Relaxed point defects in Sc5Ni4Si6 (Immm)

Each is one defect in a periodic cell, named by the atoms that it adds and removes. Nearby atoms may have rearranged, and its site needn't be the most stable one. Unless it was free, the lattice is the bulk crystal's, which may come from another functional.

One interstitial C atom (CNi20Sc25Si30), relaxed in PBEsol with the lattice free:
76
Lattice="0 -8.9936 0 -9.6955 -13.4905 -6.4507 19.391 26.9809 0" pbc="T T T"
Sc -7.764 -19.535 -6.441
Sc -7.761 -16.434 -6.441
Sc -5.82 -13.491 -6.441
Sc -3.891 -10.534 -6.441
Sc -0.003 -7.469 -6.441
Sc -3.889 -7.438 -6.441
C -0.003 -5.279 -6.441
Sc -2.036 -4.502 -6.441
Sc 2.03 -4.502 -6.441
Sc -0.003 -1.519 -6.441
Sc 3.885 -1.541 -6.441
Sc 3.884 1.556 -6.441
Sc 5.814 4.496 -6.441
Sc 7.758 7.446 -6.441
Sc 7.755 10.547 -6.441
Sc 9.693 13.483 -6.441
Si -5.827 -8.987 -5.262
Si -1.951 -8.983 -5.259
Si 1.945 0.011 -5.259
Si 5.822 0.007 -5.262
Si 9.693 8.991 -5.257
Si -0.003 -5.657 -4.523
Si 7.746 3.303 -4.464
Si 7.754 5.703 -4.457
Si 11.639 12.296 -4.464
Si 11.631 14.696 -4.457
Si -3.897 -12.272 -4.437
Si -3.877 -5.704 -4.445
Si 3.891 -3.279 -4.437
Si -0.003 -3.209 -4.357
Si 3.871 3.289 -4.445
Ni 9.693 11.099 -4.263
Ni -5.817 -15.899 -4.221
Ni -5.826 -11.072 -4.226
Ni -1.951 -11.07 -4.223
Ni -1.932 -6.906 -4.192
Ni 1.945 -2.076 -4.223
Ni 1.926 2.087 -4.192
Ni 5.811 2.089 -4.221
Ni 5.82 6.915 -4.226
Ni 9.693 6.909 -4.193
Sc -3.884 -8.994 -3.518
Sc -0.003 -8.99 -3.513
Sc 3.878 0 -3.518
Sc 7.754 8.992 -3.505
Sc 11.631 8.992 -3.505
Sc -1.942 -4.498 -2.927
Sc 1.936 -4.498 -2.927
Sc 5.811 4.497 -2.914
Sc 9.693 4.501 -2.919
Sc 13.574 13.49 -2.914
Ni -0.003 -6.582 -2.239
Ni -0.003 -2.391 -2.169
Ni 3.878 -2.408 -2.211
Ni 3.87 2.418 -2.206
Ni 7.745 2.421 -2.209
Ni 7.763 6.584 -2.24
Ni 11.64 11.414 -2.209
Ni 11.622 15.578 -2.24
Ni 15.507 15.579 -2.211
Ni 15.515 20.406 -2.206
Si 9.693 10.281 -2.075
Si -1.949 -10.188 -1.968
Si -1.942 -7.788 -1.975
Si 1.944 -1.194 -1.968
Si 1.936 1.206 -1.975
Si 5.799 1.218 -1.995
Si 5.819 7.786 -1.987
Si 13.586 10.212 -1.995
Si 13.566 16.78 -1.987
Si 9.693 7.833 -1.909
Si -0.003 -4.5 -1.175
Si 3.868 4.503 -1.17
Si 7.744 4.508 -1.174
Si 11.641 13.501 -1.174
Si 15.517 13.497 -1.17
